Relaxed structures from a DFT study of interstitial O at the Σ7 (321)[-111] symmetric tilt grain boundary in CsCl-type RuAl

They can include metastable forms and reference structures, such as a clean host or a free molecule. Learned potentials proposed many of the starting structures, and made any amorphous part.

A periodic cell (Al90ORu90), relaxed in r2SCAN with the first 24 atoms held:
181
Lattice="8.6113 -6.4441 0 6.889 6.4441 0 0 0 24.3946" pbc="T T T"
Ru 3.424 -1.049 1.202
Ru 8.591 -1.049 1.202
Ru 13.757 -1.049 1.202
Al 6.037 -1.088 1.291
Al 11.203 -1.088 1.291
Al 7.759 5.356 1.291
Al 5.936 -0.895 22.916
Al 11.103 -0.895 22.916
Al 7.659 5.549 22.916
Ru 3.324 -0.909 22.984
Ru 8.491 -0.909 22.984
Ru 13.658 -0.909 22.984
Al 4.276 -3.051 24.081
Al 9.443 -3.051 24.081
Al 5.999 3.393 24.081
Ru 6.864 -3.088 24.207
Ru 12.03 -3.088 24.207
Ru 8.586 3.356 24.207
Al 7.646 -5.486 24.324
Al 4.201 0.958 24.324
Al 9.368 0.958 24.324
Ru 1.652 1.001 24.379
Ru 6.818 1.001 24.379
Ru 11.985 1.001 24.379
Ru 8.756 -5.145 2.073
Ru 5.311 1.299 2.073
Ru 10.479 1.298 2.074
Al 2.761 1.296 2.18
Al 7.929 1.295 2.181
Al 13.095 1.295 2.18
Ru 5.102 -2.895 2.694
Al 7.689 -2.862 2.749
Ru 10.269 -2.894 2.695
Ru 6.825 3.549 2.695
Al 4.244 3.582 2.748
Al 9.411 3.581 2.746
Ru 1.743 -0.564 3.615
Al 4.337 -0.566 3.626
Ru 6.91 -0.563 3.616
Al 9.505 -0.565 3.629
Ru 12.077 -0.563 3.617
Al 14.67 -0.566 3.626
Ru 6.964 -4.683 4.45
Ru 3.52 1.761 4.449
Al 9.554 -4.696 4.473
Al 6.111 1.749 4.475
Al 11.277 1.748 4.477
Ru 8.689 1.761 4.45
Al 6.023 -2.412 5.147
Al 11.189 -2.411 5.146
Al 7.745 4.031 5.148
Ru 3.456 -2.407 5.165
Ru 8.625 -2.406 5.167
Ru 5.179 4.039 5.166
Al 2.622 -0.106 5.995
Ru 5.208 -0.104 6
Al 7.792 -0.107 6
Ru 10.375 -0.105 6.007
Al 12.958 -0.103 6
Ru 6.93 6.337 6.001
Al 7.829 -4.243 6.836
Ru 10.402 -4.241 6.829
Al 4.387 2.205 6.835
Ru 6.961 2.199 6.834
Al 9.554 2.204 6.843
Ru 12.124 2.201 6.837
Al 4.326 -1.95 7.55
Al 6.045 4.489 7.55
Ru 6.912 -1.967 7.554
Al 9.491 -1.953 7.56
Ru 12.077 -1.959 7.553
Ru 8.634 4.481 7.556
Al 0.912 0.345 8.382
Ru 3.498 0.348 8.368
Al 6.078 0.334 8.379
Al 11.248 0.342 8.396
Ru 8.669 0.351 8.382
Ru 13.834 0.351 8.381
Al 6.153 -3.776 9.239
Ru 8.709 -3.786 9.24
Al 11.317 -3.779 9.216
Ru 5.281 2.656 9.237
Al 7.879 2.675 9.235
Ru 10.449 2.672 9.251
Al 2.563 -1.515 9.876
Al 7.727 -1.53 9.871
Al 12.904 -1.521 9.876
Ru 6.891 4.923 9.947
Ru 5.167 -1.533 9.961
Ru 10.342 -1.531 9.974
Al 7.853 -5.595 10.716
Al 4.42 0.836 10.675
Al 9.601 0.881 10.698
Ru 1.845 0.876 10.77
Ru 7.027 0.866 10.765
Ru 12.2 0.881 10.791
Al 9.508 -3.361 11.739
Ru 3.566 3.017 11.79
Al 6.111 3.049 11.761
Al 11.257 3.072 11.834
Ru 6.945 -3.358 12.016
Ru 8.665 3.069 11.969
Al 6.064 -0.961 12.129
Ru 8.623 -0.955 12.142
Al 11.245 -0.951 12.142
Al 7.788 5.451 12.119
Ru 13.775 -1.06 12.196
Ru 3.434 -1.001 12.17
Ru 1.706 0.972 13.432
Ru 6.899 1.075 13.384
Ru 12.035 1.066 13.41
Al 7.675 -5.395 13.467
O 10.328 -3.307 13.519
Al 4.312 1.065 13.478
Al 9.446 1.083 13.493
Ru 5.027 -1.299 14.297
Ru 10.162 -1.217 14.348
Ru 6.762 5.167 14.307
Al 2.421 -1.3 14.399
Al 7.565 -1.274 14.355
Al 12.751 -1.219 14.432
Ru 8.63 -3.562 14.889
Ru 5.23 2.929 14.864
Ru 10.389 2.905 14.907
Al 6.066 -3.574 14.958
Al 7.812 2.869 14.967
Al 11.319 -3.582 15.097
Ru 3.433 0.568 15.824
Al 5.999 0.576 15.829
Ru 8.585 0.576 15.831
Ru 13.767 0.604 15.843
Al 0.835 0.56 15.878
Al 11.167 0.594 15.86
Ru 6.83 -1.765 16.645
Al 4.233 -1.75 16.695
Al 9.393 -1.759 16.714
Ru 11.989 -1.74 16.682
Al 5.949 4.707 16.694
Ru 8.542 4.682 16.673
Al 7.757 -4.022 17.392
Ru 10.323 -4.041 17.401
Al 4.319 2.417 17.377
Ru 6.871 2.412 17.379
Al 9.474 2.415 17.371
Ru 12.039 2.411 17.395
Ru 8.571 -6.342 18.231
Al 2.548 0.099 18.22
Ru 5.129 0.101 18.21
Al 7.704 0.099 18.213
Ru 10.288 0.104 18.222
Al 12.88 0.111 18.227
Al 5.954 -2.203 19.05
Ru 3.38 -2.207 19.059
Ru 8.546 -2.205 19.066
Al 11.118 -2.208 19.067
Ru 5.102 4.242 19.059
Al 7.673 4.234 19.06
Ru 6.862 -4.486 19.784
Al 9.453 -4.502 19.779
Al 6.006 1.942 19.765
Al 11.172 1.941 19.772
Ru 3.419 1.953 19.781
Ru 8.582 1.954 19.775
Ru 1.673 -0.365 20.604
Ru 6.839 -0.362 20.599
Ru 12.005 -0.363 20.604
Al 4.267 -0.343 20.597
Al 9.432 -0.342 20.604
Al 14.597 -0.344 20.605
Ru 5.047 -2.68 21.471
Al 7.617 -2.696 21.458
Ru 10.216 -2.681 21.477
Al 4.174 3.747 21.453
Al 9.339 3.747 21.453
Ru 6.77 3.762 21.473
Al 2.626 1.502 22.103
Al 7.792 1.501 22.101
Al 12.958 1.503 22.105
Ru 8.634 -4.935 22.184
Ru 5.19 1.509 22.182
Ru 10.356 1.512 22.183

A periodic cell (Al90ORu90), relaxed in r2SCAN with the first 24 atoms held:
181
Lattice="8.6113 -6.4441 0 6.889 6.4441 0 0 0 24.3946" pbc="T T T"
Ru 3.424 -1.049 1.202
Ru 8.591 -1.049 1.202
Ru 13.757 -1.049 1.202
Al 6.037 -1.088 1.291
Al 11.203 -1.088 1.291
Al 7.759 5.356 1.291
Al 5.936 -0.895 22.916
Al 11.103 -0.895 22.916
Al 7.659 5.549 22.916
Ru 3.324 -0.909 22.984
Ru 8.491 -0.909 22.984
Ru 13.658 -0.909 22.984
Al 4.276 -3.051 24.081
Al 9.443 -3.051 24.081
Al 5.999 3.393 24.081
Ru 6.864 -3.088 24.207
Ru 12.03 -3.088 24.207
Ru 8.586 3.356 24.207
Al 7.646 -5.486 24.324
Al 4.201 0.958 24.324
Al 9.368 0.958 24.324
Ru 1.652 1.001 24.379
Ru 6.818 1.001 24.379
Ru 11.985 1.001 24.379
Ru 8.748 -5.134 2.07
Ru 5.306 1.31 2.071
Ru 10.474 1.309 2.073
Al 2.755 1.306 2.175
Al 7.923 1.304 2.178
Al 13.09 1.305 2.18
Ru 5.089 -2.884 2.696
Ru 10.255 -2.882 2.696
Ru 6.812 3.559 2.697
Al 7.677 -2.852 2.752
Al 4.232 3.592 2.75
Al 9.399 3.591 2.751
Al 4.324 -0.55 3.626
Al 9.49 -0.55 3.628
Ru 1.729 -0.55 3.612
Ru 6.895 -0.548 3.614
Ru 12.062 -0.548 3.615
Al 14.657 -0.549 3.624
Ru 3.499 1.777 4.444
Ru 6.946 -4.664 4.454
Al 9.533 -4.679 4.466
Al 6.091 1.766 4.471
Ru 8.67 1.777 4.451
Al 11.26 1.766 4.479
Al 11.17 -2.394 5.144
Ru 3.439 -2.387 5.166
Al 6.004 -2.394 5.151
Ru 8.604 -2.389 5.167
Ru 5.162 4.059 5.163
Al 7.728 4.051 5.15
Al 2.6 -0.086 5.994
Ru 5.187 -0.085 5.998
Al 7.768 -0.087 5.996
Ru 10.353 -0.082 6.005
Al 12.939 -0.078 5.995
Ru 6.907 6.362 5.995
Ru 10.37 -4.221 6.819
Al 4.354 2.225 6.824
Ru 6.932 2.223 6.827
Al 9.53 2.23 6.846
Ru 12.099 2.225 6.842
Al 7.807 -4.215 6.851
Al 4.302 -1.925 7.548
Ru 12.057 -1.925 7.54
Al 6.028 4.523 7.546
Ru 6.89 -1.942 7.559
Al 9.464 -1.934 7.551
Ru 8.614 4.507 7.557
Al 0.875 0.368 8.365
Ru 3.463 0.372 8.373
Al 6.042 0.36 8.374
Ru 8.636 0.376 8.376
Al 11.209 0.365 8.393
Ru 13.801 0.382 8.382
Al 6.135 -3.743 9.245
Al 11.292 -3.737 9.166
Ru 5.241 2.697 9.218
Al 7.856 2.7 9.219
Ru 8.694 -3.76 9.285
Ru 10.431 2.705 9.266
Al 2.519 -1.481 9.887
Al 7.681 -1.502 9.883
Ru 10.273 -1.503 9.95
Al 12.857 -1.468 9.863
Ru 5.127 -1.503 9.956
Ru 6.868 4.954 9.952
Al 7.788 -5.576 10.727
Al 4.378 0.888 10.67
Ru 6.983 0.879 10.749
Al 9.538 0.918 10.699
Ru 1.782 0.948 10.759
Ru 12.14 0.93 10.793
Al 6.192 3.062 11.603
Ru 3.311 3.096 11.706
Al 11.214 3.11 11.93
Al 9.42 -3.353 12.018
Ru 6.871 -3.34 12.048
Ru 8.647 3.11 12.038
Ru 3.415 -0.933 12.141
Al 6.038 -0.935 12.13
Ru 8.601 -0.945 12.144
Al 11.171 -0.916 12.124
Al 7.743 5.523 12.145
Ru 13.694 -1.01 12.196
O 4.973 3.411 12.892
Ru 1.805 1.081 13.384
Ru 6.93 1.055 13.393
Ru 12.091 1.063 13.408
Al 7.765 -5.426 13.48
Al 4.345 1.012 13.532
Al 9.499 1.042 13.5
Ru 5.056 -1.368 14.295
Ru 10.238 -1.357 14.3
Al 2.457 -1.303 14.383
Al 7.608 -1.308 14.366
Ru 6.812 5.153 14.365
Al 12.785 -1.231 14.465
Ru 8.683 -3.578 14.894
Ru 10.426 2.865 14.915
Al 6.121 -3.603 14.97
Al 11.262 -3.605 15.046
Al 7.862 2.845 14.953
Ru 5.295 2.88 14.978
Ru 3.455 0.547 15.846
Al 6.03 0.533 15.828
Ru 8.61 0.544 15.832
Al 11.179 0.542 15.848
Al 0.868 0.557 15.838
Ru 13.784 0.577 15.858
Al 4.254 -1.768 16.696
Ru 6.846 -1.775 16.662
Al 9.419 -1.773 16.69
Ru 12.014 -1.776 16.694
Al 5.981 4.691 16.725
Ru 8.571 4.661 16.678
Ru 10.337 -4.06 17.406
Al 7.778 -4.036 17.381
Al 4.332 2.391 17.402
Ru 6.901 2.388 17.377
Al 9.503 2.389 17.371
Ru 12.062 2.389 17.39
Ru 8.596 -6.351 18.227
Al 2.568 0.081 18.225
Ru 5.15 0.079 18.221
Al 7.73 0.085 18.22
Ru 10.311 0.083 18.224
Al 12.898 0.089 18.231
Ru 3.397 -2.226 19.065
Al 5.969 -2.225 19.058
Ru 8.564 -2.218 19.06
Al 11.133 -2.225 19.07
Ru 5.119 4.226 19.075
Al 7.687 4.218 19.064
Ru 6.881 -4.501 19.782
Al 9.469 -4.513 19.782
Ru 3.437 1.939 19.787
Al 6.029 1.927 19.766
Ru 8.607 1.941 19.781
Al 11.194 1.927 19.772
Ru 1.686 -0.378 20.603
Al 4.278 -0.358 20.602
Ru 6.853 -0.375 20.601
Al 9.444 -0.357 20.604
Ru 12.018 -0.374 20.605
Al 14.612 -0.354 20.606
Ru 5.061 -2.69 21.475
Al 7.63 -2.703 21.457
Ru 10.227 -2.69 21.479
Al 4.183 3.739 21.464
Al 9.351 3.74 21.461
Ru 6.782 3.751 21.476
Al 2.631 1.493 22.104
Al 7.799 1.494 22.101
Al 12.965 1.495 22.103
Ru 8.639 -4.941 22.184
Ru 5.197 1.502 22.182
Ru 10.364 1.503 22.184

A slab (Al90ORu90, net moment 8.4 μB), relaxed in r2SCAN with the first 24 atoms held:
181
Lattice="8.6113 -6.4441 0 6.889 6.4441 0 0 0 36.19" pbc="T T F"
Al 6.046 -1.102 15.931
Al 11.212 -1.102 15.931
Al 7.768 5.342 15.931
Ru 3.434 -1.059 16.024
Ru 8.601 -1.059 16.024
Ru 13.768 -1.059 16.024
Ru 1.659 0.991 17.229
Ru 6.826 0.991 17.229
Ru 11.992 0.991 17.229
Al 7.652 -5.491 17.29
Al 4.207 0.953 17.29
Al 9.374 0.953 17.29
Ru 6.867 -3.093 17.421
Ru 12.033 -3.093 17.421
Ru 8.589 3.351 17.421
Al 4.282 -3.061 17.555
Al 9.449 -3.061 17.555
Al 6.005 3.383 17.555
Ru 3.332 -0.911 18.633
Ru 8.499 -0.911 18.633
Ru 13.665 -0.911 18.633
Al 5.945 -0.894 18.704
Al 11.111 -0.894 18.704
Al 7.667 5.55 18.704
O 10.394 -0.13 5.608
Al 9.223 0.929 6.42
Al 7.594 -5.636 6.501
Ru 11.972 0.711 6.545
Al 4.122 0.788 6.491
Ru 1.585 0.764 6.591
Ru 6.715 0.793 6.603
Ru 10.391 -1.475 7.172
Ru 5.229 -1.426 7.232
Ru 6.973 5.035 7.234
Al 2.671 -1.515 7.288
Al 7.803 -1.524 7.289
Al 13.032 -1.505 7.326
Al 6.167 -3.764 7.944
Ru 8.809 -3.799 7.889
Ru 5.33 2.625 7.879
Ru 10.495 2.648 7.884
Al 11.351 -3.745 7.994
Al 7.887 2.728 8.005
Ru 8.646 0.358 8.782
Al 0.892 0.332 8.933
Al 6.055 0.316 8.93
Al 11.231 0.322 8.874
Ru 3.468 0.366 8.85
Ru 13.823 0.374 8.854
Ru 6.943 -1.971 9.622
Ru 12.11 -1.952 9.621
Al 4.352 -1.942 9.622
Al 9.519 -1.937 9.619
Al 6.085 4.498 9.626
Ru 8.673 4.495 9.639
Al 4.406 2.216 10.35
Al 9.569 2.208 10.331
Al 7.855 -4.229 10.353
Ru 10.42 -4.227 10.385
Ru 6.975 2.211 10.377
Ru 12.143 2.213 10.361
Al 2.621 -0.104 11.226
Ru 5.2 -0.106 11.224
Al 7.792 -0.108 11.194
Ru 10.365 -0.098 11.198
Al 12.948 -0.107 11.22
Ru 6.923 6.34 11.234
Ru 3.464 -2.405 12.021
Al 6.035 -2.409 12.049
Ru 8.632 -2.4 12.016
Ru 5.188 4.04 12.022
Al 11.204 -2.396 12.051
Al 7.758 4.04 12.052
Al 9.554 -4.681 12.739
Al 6.109 1.76 12.735
Ru 8.685 1.762 12.747
Al 11.276 1.758 12.724
Ru 6.964 -4.684 12.753
Ru 3.518 1.765 12.753
Ru 1.741 -0.562 13.604
Al 4.333 -0.575 13.595
Ru 6.907 -0.561 13.595
Al 9.502 -0.571 13.582
Ru 12.071 -0.557 13.602
Al 14.665 -0.575 13.598
Al 7.701 -2.863 14.444
Al 4.257 3.582 14.447
Al 9.424 3.579 14.448
Ru 5.109 -2.9 14.513
Ru 10.275 -2.896 14.515
Ru 6.833 3.544 14.516
Al 2.777 1.297 15.032
Al 7.945 1.292 15.028
Al 13.111 1.296 15.033
Ru 8.77 -5.151 15.143
Ru 5.326 1.292 15.142
Ru 10.493 1.292 15.139
Ru 8.64 -4.949 19.433
Ru 5.195 1.495 19.434
Ru 10.362 1.495 19.434
Al 2.627 1.491 19.51
Al 7.794 1.491 19.509
Al 12.96 1.491 19.509
Ru 5.068 -2.69 20.148
Ru 10.235 -2.69 20.148
Ru 6.791 3.754 20.148
Al 7.638 -2.707 20.17
Al 4.194 3.737 20.17
Al 9.36 3.737 20.17
Ru 1.688 -0.379 21.029
Al 4.283 -0.359 21.029
Ru 6.855 -0.379 21.029
Al 9.45 -0.359 21.029
Ru 12.022 -0.379 21.029
Al 14.616 -0.359 21.028
Ru 6.865 -4.51 21.832
Al 9.451 -4.52 21.842
Ru 3.421 1.934 21.833
Al 6.007 1.924 21.842
Ru 8.588 1.934 21.833
Al 11.174 1.924 21.842
Ru 3.393 -2.215 22.574
Al 5.965 -2.224 22.574
Ru 8.56 -2.215 22.574
Al 11.132 -2.224 22.574
Ru 5.115 4.229 22.573
Al 7.687 4.22 22.574
Ru 8.58 -6.359 23.431
Al 2.557 0.083 23.42
Ru 5.136 0.085 23.431
Al 7.723 0.083 23.42
Ru 10.303 0.085 23.431
Al 12.89 0.083 23.42
Al 7.729 -4.051 24.211
Ru 10.307 -4.065 24.221
Al 4.285 2.393 24.211
Ru 6.863 2.379 24.221
Al 9.451 2.393 24.211
Ru 12.029 2.38 24.221
Al 4.249 -1.766 24.972
Ru 6.83 -1.765 24.973
Al 9.416 -1.766 24.972
Ru 11.997 -1.765 24.973
Al 5.971 4.678 24.972
Ru 8.553 4.679 24.973
Al 0.865 0.547 25.844
Ru 3.436 0.548 25.815
Al 6.031 0.547 25.844
Ru 8.603 0.548 25.815
Al 11.198 0.547 25.844
Ru 13.77 0.548 25.815
Al 6.012 -3.605 26.61
Ru 8.6 -3.61 26.594
Al 11.179 -3.605 26.61
Ru 5.156 2.834 26.594
Al 7.735 2.839 26.61
Ru 10.323 2.834 26.594
Al 2.517 -1.329 27.286
Al 7.684 -1.329 27.286
Al 12.851 -1.329 27.286
Ru 5.104 -1.296 27.356
Ru 10.271 -1.296 27.357
Ru 6.826 5.148 27.357
Al 7.804 -5.405 28.2
Al 4.36 1.039 28.201
Al 9.527 1.039 28.2
Ru 1.801 0.967 28.323
Ru 6.968 0.967 28.323
Ru 12.135 0.967 28.323
Al 4.336 -3.182 28.936
Al 9.503 -3.182 28.936
Al 6.059 3.262 28.937
Ru 6.903 -3.088 28.988
Ru 12.069 -3.088 28.988
Ru 8.625 3.356 28.988
Ru 3.262 -0.9 29.62
Ru 8.429 -0.9 29.62
Ru 13.595 -0.9 29.62
Al 5.822 -0.876 29.695
Al 10.989 -0.876 29.695
Al 7.544 5.568 29.695

A slab (Al90ORu90, net moment 9.4 μB), relaxed in r2SCAN with the first 24 atoms held:
181
Lattice="8.6113 -6.4441 0 6.889 6.4441 0 0 0 36.19" pbc="T T F"
Al 6.046 -1.102 15.931
Al 11.212 -1.102 15.931
Al 7.768 5.342 15.931
Ru 3.434 -1.059 16.024
Ru 8.601 -1.059 16.024
Ru 13.768 -1.059 16.024
Ru 1.659 0.991 17.229
Ru 6.826 0.991 17.229
Ru 11.992 0.991 17.229
Al 7.652 -5.491 17.29
Al 4.207 0.953 17.29
Al 9.374 0.953 17.29
Ru 6.867 -3.093 17.421
Ru 12.033 -3.093 17.421
Ru 8.589 3.351 17.421
Al 4.282 -3.061 17.555
Al 9.449 -3.061 17.555
Al 6.005 3.383 17.555
Ru 3.332 -0.911 18.633
Ru 8.499 -0.911 18.633
Ru 13.665 -0.911 18.633
Al 5.945 -0.894 18.704
Al 11.111 -0.894 18.704
Al 7.667 5.55 18.704
Al 7.629 -5.663 6.506
Al 4.185 0.781 6.506
Al 9.351 0.781 6.506
Ru 1.622 0.767 6.578
Ru 6.789 0.767 6.578
Ru 11.956 0.767 6.578
Ru 5.244 -1.435 7.225
Ru 10.411 -1.435 7.225
Ru 6.967 5.009 7.225
Al 2.675 -1.514 7.281
Al 7.842 -1.514 7.281
Al 13.009 -1.514 7.281
Ru 8.777 -3.811 7.876
Ru 5.332 2.633 7.876
Ru 10.499 2.633 7.876
Al 6.172 -3.741 7.994
Al 11.338 -3.741 7.994
Al 7.894 2.703 7.994
Ru 3.467 0.365 8.843
Ru 8.634 0.365 8.843
Ru 13.801 0.365 8.843
Al 0.882 0.329 8.906
Al 6.049 0.329 8.906
Al 11.216 0.329 8.906
Ru 6.951 -1.952 9.628
Ru 12.117 -1.952 9.628
Al 4.359 -1.943 9.615
Al 9.525 -1.943 9.615
Al 6.081 4.501 9.615
Ru 8.673 4.492 9.628
Al 7.85 -4.228 10.344
Al 4.406 2.216 10.344
Al 9.573 2.216 10.344
Ru 10.42 -4.228 10.375
Ru 6.975 2.216 10.375
Ru 12.142 2.216 10.375
Al 2.617 -0.106 11.22
Ru 5.198 -0.101 11.215
Al 7.784 -0.106 11.22
Ru 10.364 -0.101 11.215
Al 12.951 -0.106 11.22
Ru 6.92 6.343 11.215
Ru 3.466 -2.402 12.016
Al 6.036 -2.399 12.049
Ru 8.632 -2.402 12.016
Al 11.203 -2.399 12.049
Ru 5.188 4.042 12.016
Al 7.759 4.045 12.049
Al 9.551 -4.683 12.733
Al 6.107 1.761 12.733
Al 11.274 1.761 12.733
Ru 6.96 -4.679 12.75
Ru 3.516 1.765 12.75
Ru 8.683 1.765 12.75
Ru 1.737 -0.558 13.602
Al 4.332 -0.572 13.589
Ru 6.903 -0.558 13.602
Al 9.498 -0.572 13.589
Ru 12.07 -0.558 13.602
Al 14.665 -0.572 13.589
Al 7.701 -2.863 14.444
Al 4.256 3.582 14.445
Al 9.423 3.581 14.444
Ru 5.108 -2.897 14.514
Ru 10.275 -2.897 14.514
Ru 6.83 3.547 14.514
Al 2.777 1.297 15.032
Al 7.944 1.297 15.032
Al 13.111 1.297 15.031
Ru 8.77 -5.15 15.141
Ru 5.325 1.293 15.141
Ru 10.492 1.294 15.142
Ru 8.639 -4.949 19.434
Ru 5.195 1.496 19.433
Ru 10.363 1.495 19.433
Al 2.627 1.493 19.509
Al 7.794 1.492 19.508
Al 12.962 1.491 19.513
Ru 5.069 -2.69 20.147
Ru 10.235 -2.689 20.15
Ru 6.79 3.755 20.148
Al 7.639 -2.707 20.171
Al 4.193 3.738 20.171
Al 9.361 3.737 20.167
Ru 1.687 -0.379 21.027
Al 4.282 -0.358 21.027
Ru 6.856 -0.378 21.027
Al 9.451 -0.36 21.032
Ru 12.022 -0.379 21.03
Al 14.616 -0.359 21.031
Ru 6.869 -4.509 21.839
Al 9.453 -4.521 21.842
Ru 3.421 1.935 21.832
Al 6.007 1.925 21.84
Ru 8.591 1.934 21.829
Al 11.175 1.921 21.841
Ru 3.393 -2.218 22.57
Al 5.962 -2.224 22.566
Ru 8.56 -2.218 22.578
Al 11.133 -2.222 22.579
Ru 5.114 4.229 22.575
Al 7.686 4.222 22.573
Ru 8.582 -6.357 23.434
Al 2.556 0.082 23.412
Ru 5.136 0.085 23.427
Al 7.727 0.085 23.416
Ru 10.305 0.084 23.439
Al 12.892 0.081 23.422
Al 7.738 -4.051 24.233
Ru 10.308 -4.065 24.222
Al 4.285 2.399 24.209
Ru 6.861 2.381 24.216
Al 9.45 2.394 24.207
Ru 12.031 2.375 24.219
Al 4.246 -1.77 24.968
Ru 6.826 -1.767 24.955
Al 9.414 -1.772 24.983
Ru 11.993 -1.757 24.982
Al 5.97 4.677 24.97
Ru 8.553 4.683 24.971
Ru 3.438 0.546 25.8
Al 6.03 0.548 25.834
Ru 8.607 0.549 25.815
Ru 13.776 0.548 25.82
Al 11.2 0.542 25.863
Al 0.866 0.559 25.851
Al 6.007 -3.619 26.595
Ru 8.607 -3.605 26.641
Al 11.171 -3.609 26.599
Ru 5.154 2.837 26.591
Al 7.733 2.841 26.594
Ru 10.317 2.828 26.588
Al 7.675 -1.319 27.239
Al 2.527 -1.327 27.291
Ru 5.113 -1.312 27.343
Al 12.86 -1.315 27.3
Ru 6.84 5.148 27.345
Ru 10.259 -1.311 27.393
Al 7.802 -5.417 28.225
Al 4.372 0.998 28.162
Al 9.534 1.022 28.204
Ru 1.806 0.988 28.334
Ru 6.979 0.952 28.324
Ru 12.126 0.975 28.348
Al 4.316 -3.175 28.939
Ru 6.89 -3.076 28.945
Ru 3.541 3.282 28.925
Al 6.088 3.261 28.93
Ru 8.626 3.329 28.964
Al 9.568 -3.198 29.099
Ru 8.293 -0.957 29.613
Ru 3.269 -0.888 29.619
Ru 13.663 -0.924 29.639
Al 5.767 -0.856 29.703
Al 11.129 -0.941 29.723
Al 7.584 5.558 29.685
O 9.886 -1.979 30.51
